Relaxed crystal structures

Hf3Pd4P3 (Pnma), relaxed in r2SCAN:
{"group": "Pnma", "cell": {"a": 16.397, "b": 3.785, "c": 10.002}, "sites": [["Hf", "4c", 0.0479, 0.25, 0.1179], ["Hf", "4c", 0.2395, 0.25, 0.9779], ["Hf", "4c", 0.4389, 0.25, 0.0878], ["Pd", "4c", 0.0805, 0.25, 0.8181], ["Pd", "4c", 0.1285, 0.25, 0.3821], ["Pd", "4c", 0.2939, 0.25, 0.2682], ["Pd", "4c", 0.3244, 0.25, 0.6896], ["P", "4c", 0.1769, 0.25, 0.6094], ["P", "4c", 0.3861, 0.25, 0.4663], ["P", "4c", 0.4567, 0.25, 0.8205]]}

K2Pd3P2 (P21/c), relaxed in r2SCAN:
{"group": "P2_1/c", "cell": {"a": 5.971, "b": 6.938, "c": 7.752, "beta": 104.53}, "sites": [["K", "4e", 0.196, 0.1065, 0.4219], ["Pd", "2a", 0, 0, 0], ["Pd", "4e", 0.408, 0.6104, 0.351], ["P", "4e", 0.3401, 0.6563, 0.6334]]}

K2Pd3P2 (Cmcm), relaxed in r2SCAN:
{"group": "Cmcm", "cell": {"a": 4.239, "b": 12.139, "c": 13.074}, "sites": [["K", "8f", 0, 0.0502, 0.1206], ["Pd", "8f", 0, 0.2332, 0.9339], ["Pd", "4c", 0, 0.298, 0.25], ["P", "8f", 0, 0.3455, 0.0815]]}

Ba2Pd3P3 (Immm), relaxed in r2SCAN:
{"group": "Immm", "cell": {"a": 4.315, "b": 4.447, "c": 34.651}, "sites": [["Ba", "4i", 0, 0, 0.177], ["Ba", "4j", 0.5, 0, 0.0735], ["Pd", "2a", 0, 0, 0], ["Pd", "2c", 0.5, 0.5, 0], ["Pd", "4j", 0.5, 0, 0.2508], ["Pd", "4j", 0.5, 0, 0.3907], ["P", "4i", 0, 0, 0.2868], ["P", "4i", 0, 0, 0.353], ["P", "4j", 0.5, 0, 0.462]]}

BaPd4P2 (Cmmm), relaxed in r2SCAN:
{"group": "Cmmm", "cell": {"a": 4.166, "b": 15.45, "c": 4.176}, "sites": [["Ba", "2a", 0, 0, 0], ["Pd", "4i", 0, 0.3142, 0], ["Pd", "4j", 0, 0.1878, 0.5], ["P", "4j", 0, 0.3808, 0.5]]}

BaPd4P2 (P42/mnm), relaxed in r2SCAN:
{"group": "P4_2/mnm", "cell": {"a": 8.27, "c": 3.631}, "sites": [["Ba", "2b", 0, 0, 0.5], ["Pd", "8i", 0.0982, 0.3421, 0], ["P", "4g", 0.2238, 0.7762, 0]]}

Pd4CuGaP (P4/mmm), relaxed in r2SCAN:
{"group": "P4/mmm", "cell": {"a": 3.928, "c": 6.518}, "sites": [["Pd", "4i", 0, 0.5, 0.2791], ["Cu", "1a", 0, 0, 0], ["Ga", "1c", 0.5, 0.5, 0], ["P", "1b", 0, 0, 0.5]]}
